Relaxed crystal structures

AlBN2 (R-3m), relaxed in r2SCAN:
{"group": "R-3m", "cell": {"a": 3.031, "c": 14.084}, "sites": [["Al", "3a", 0, 0, 0], ["B", "3b", 0, 0, 0.5], ["N", "6c", 0, 0, 0.4058]]}

AlBN2 (P21), relaxed in r2SCAN:
{"group": "P2_1", "cell": {"a": 3.02, "b": 4.405, "c": 10.873, "beta": 84.22}, "sites": [["Al", "2a", 0.2251, 0.5403, 0.0687], ["N", "2a", 0.724, 0.789, 0.0716], ["Al", "2a", 0.6655, 0, 0.2219], ["N", "2a", 0.1728, 0.2941, 0.2099], ["B", "2a", 0.1238, 0.4573, 0.3259], ["N", "2a", 1.1417, 0.7892, 0.327], ["N", "2a", 0.0437, 0.2859, 0.4421], ["B", "2a", 1.0506, 0.952, 0.4433]]}

AlBN2 (P21), relaxed in r2SCAN:
{"group": "P2_1", "cell": {"a": 3.141, "b": 4.328, "c": 54.892, "beta": 90.71}, "sites": [["Al", "2a", 0.2531, 0.54, 0.0141], ["N", "2a", 0.7531, 0.7881, 0.0141], ["Al", "2a", 0.7592, 0.04, 0.0423], ["N", "2a", 0.2592, 0.2881, 0.0423], ["Al", "2a", 0.2653, 0.54, 0.0705], ["N", "2a", 0.7653, 0.7881, 0.0705], ["Al", "2a", 0.7714, 0.04, 0.0987], ["N", "2a", 0.2714, 0.2882, 0.0987], ["Al", "2a", 0.2775, 0.54, 0.1269], ["N", "2a", 0.7775, 0.7882, 0.1269], ["Al", "2a", 0.7836, 0.04, 0.1551], ["N", "2a", 0.2836, 0.2882, 0.1552], ["Al", "2a", 0.2897, 0.5401, 0.1834], ["N", "2a", 0.7897, 0.7882, 0.1834], ["Al", "2a", 0.7961, 0.0406, 0.2115], ["N", "2a", 0.2958, 0.2881, 0.2116], ["Al", "2a", 0.3004, 0.5415, 0.2397], ["N", "2a", 0.8025, 0.7866, 0.2395], ["Al", "2a", 0.7903, 0.0143, 0.2685], ["N", "2a", 0.2969, 0.289, 0.2677], ["B", "2a", 0.3939, 0.4496, 0.2911], ["N", "2a", 0.5138, 0.7701, 0.292], ["N", "2a", 0.369, 0.2704, 0.3135], ["B", "2a", 0.3993, 0.9344, 0.3139], ["B", "2a", 0.2978, 0.4366, 0.336], ["N", "2a", 0.3009, 0.7702, 0.336], ["N", "2a", 0.2043, 0.2701, 0.358], ["B", "2a", 0.2001, 0.9365, 0.358], ["B", "2a", 1.0976, 0.4367, 0.3799], ["N", "2a", 1.096, 0.7702, 0.3799], ["N", "2a", 0.99, 0.2702, 0.4018], ["B", "2a", 0.9894, 0.9367, 0.4018], ["B", "2a", 0.8813, 0.4367, 0.4236], ["N", "2a", 0.8812, 0.7702, 0.4236], ["N", "2a", 0.7724, 0.2702, 0.4454], ["B", "2a", 0.7724, 0.9367, 0.4454], ["B", "2a", 0.6635, 0.4367, 0.4673], ["N", "2a", 0.6635, 0.7702, 0.4673], ["N", "2a", 0.5545, 0.2702, 0.4891], ["B", "2a", 0.5545, 0.9367, 0.4891]]}

AlBN2 (Pmc21), relaxed in r2SCAN:
{"group": "Pmc2_1", "cell": {"a": 3.223, "b": 10.435, "c": 4.541}, "sites": [["Al", "2a", 0, 0.0938, 0.0026], ["N", "2a", 0, 0.0814, 0.4151], ["Al", "2b", 0.5, 0.1703, 0.5], ["N", "2b", 0.5, 0.185, 0.9098], ["B", "2b", 0.5, 0.3221, 0.0279], ["N", "2b", 0.5, 0.3288, 0.3418], ["N", "2b", 0.5, 0.4367, 0.8454], ["B", "2b", 0.5, 0.443, 0.5144]]}

AlBN2 (Pm), relaxed in r2SCAN:
{"group": "Pm", "cell": {"a": 5.001, "b": 3.166, "c": 9.816, "beta": 89.5}, "sites": [["Al", "1b", 0, 0.5, 0.838], ["N", "1b", 0.3867, 0.5, 0.8], ["Al", "1a", 0.513, 0, 0.8923], ["N", "1a", 0.8853, 0, 0.9305], ["Al", "1a", 0.0128, 0, 0.1078], ["N", "1a", 0.3863, 0, 0.0766], ["Al", "1b", 0.5011, 0.5, 0.1652], ["N", "1b", 0.8864, 0.5, 0.1964], ["N", "1b", 0.4107, 0.5, 0.344], ["N", "1b", 0.9058, 0.5, 0.3483], ["B", "1b", 0.6509, 0.5, 0.4206], ["B", "1b", 0.1629, 0.5, 0.415], ["N", "1b", 0.6515, 0.5, 0.5686], ["N", "1b", 0.1554, 0.5, 0.5639], ["B", "1b", 0.4004, 0.5, 0.6436], ["B", "1b", 0.9034, 0.5, 0.6373]]}

AlBN2 (Cmc21), relaxed in r2SCAN:
{"group": "Cmc2_1", "cell": {"a": 3.208, "b": 10.302, "c": 4.654}, "sites": [["Al", "4a", 0, 0.2108, 0.5], ["N", "4a", 0, 0.1965, 0.9024], ["B", "4a", 0, 0.0591, 0.0179], ["N", "4a", 0, 0.0508, 0.3289]]}

AlBN2 (P21/c), relaxed in r2SCAN:
{"group": "P2_1/c", "cell": {"a": 5.449, "b": 4.68, "c": 6.34, "beta": 107.89}, "sites": [["Al", "4e", 0.4172, 0.298, 0.3486], ["N", "4e", 0.3881, 0.7023, 0.3417], ["B", "4e", 0.1176, 0.818, 0.2774], ["N", "4e", 0.1005, 0.1274, 0.2737]]}

AlBN2 (Pmc21), relaxed in r2SCAN:
{"group": "Pmc2_1", "cell": {"a": 3.262, "b": 52.536, "c": 4.422}, "sites": [["Al", "2a", 0, 0.0176, -0.0037], ["N", "2a", 0, 0.0178, 0.4268], ["Al", "2b", 0.5, 0.035, 0.4963], ["N", "2b", 0.5, 0.0348, 0.9268], ["Al", "2b", 0.5, 0.0702, -0.0037], ["N", "2b", 0.5, 0.0703, 0.4268], ["Al", "2a", 0, 0.0875, 0.4963], ["N", "2a", 0, 0.0875, 0.9268], ["Al", "2a", 0, 0.1229, -0.0037], ["N", "2a", 0, 0.1229, 0.4269], ["Al", "2b", 0.5, 0.1401, 0.4964], ["N", "2b", 0.5, 0.1402, 0.9269], ["Al", "2b", 0.5, 0.1757, -0.0036], ["N", "2b", 0.5, 0.1753, 0.427], ["Al", "2a", 0, 0.1924, 0.4962], ["N", "2a", 0, 0.1933, 0.9269], ["Al", "2a", 0, 0.229, -0.0012], ["N", "2a", 0, 0.2273, 0.427], ["Al", "2b", 0.5, 0.2446, 0.5], ["N", "2b", 0.5, 0.2474, 0.9204], ["B", "2b", 0.5, 0.2751, 0.0365], ["N", "2b", 0.5, 0.2763, 0.3545], ["N", "2b", 0.5, 0.2982, 0.857], ["B", "2b", 0.5, 0.2991, 0.5249], ["B", "2b", 0.5, 0.3222, 0.0264], ["N", "2b", 0.5, 0.3227, 0.358], ["N", "2b", 0.5, 0.346, 0.8581], ["B", "2b", 0.5, 0.3463, 0.5261], ["B", "2b", 0.5, 0.3697, 0.0262], ["N", "2b", 0.5, 0.3699, 0.358], ["N", "2b", 0.5, 0.3934, 0.8581], ["B", "2b", 0.5, 0.3935, 0.5262], ["B", "2b", 0.5, 0.4171, 0.0262], ["N", "2b", 0.5, 0.4172, 0.3581], ["N", "2b", 0.5, 0.4408, 0.8581], ["B", "2b", 0.5, 0.4408, 0.5262], ["B", "2b", 0.5, 0.4645, 0.0262], ["N", "2b", 0.5, 0.4645, 0.3581], ["N", "2b", 0.5, 0.4882, 0.8581], ["B", "2b", 0.5, 0.4882, 0.5262]]}

AlBN2 (P21), relaxed in r2SCAN:
{"group": "P2_1", "cell": {"a": 3.13, "b": 4.333, "c": 32.922, "beta": 91.74}, "sites": [["Al", "2a", 0.1835, 0.0008, 0.2884], ["Al", "2a", 0.2122, 0.9994, 0.3824], ["Al", "2a", 0.2424, 0.9994, 0.4765], ["Al", "2a", 0.2727, 0.9994, 0.5706], ["Al", "2a", 0.3032, 1, 0.6646], ["Al", "2a", 0.3158, 0.9735, 0.7597], ["B", "2a", 0.0648, 0.3945, 0.1647], ["B", "2a", 0.0759, 0.9094, 0.2028], ["B", "2a", 0.1595, 0.8968, 0.1279], ["B", "2a", 0.2511, 0.3967, 0.0912], ["B", "2a", 0.3475, 0.8968, 0.0546], ["B", "2a", 0.4494, 0.3968, 0.0182], ["N", "2a", 0.042, 0.7302, 0.7987], ["N", "2a", 0.0942, 0.7304, 0.1653], ["N", "2a", 0.1567, 0.2302, 0.1278], ["N", "2a", 0.1783, 0.7488, 0.2417], ["N", "2a", 0.197, 0.7479, 0.3353], ["N", "2a", 0.2273, 0.748, 0.4294], ["N", "2a", 0.247, 0.7302, 0.0911], ["N", "2a", 0.2576, 0.748, 0.5235], ["N", "2a", 0.2878, 0.748, 0.6176], ["N", "2a", 0.3185, 0.7464, 0.7113], ["N", "2a", 0.349, 0.2302, 0.0547], ["N", "2a", 0.4488, 0.7303, 0.0182]]}
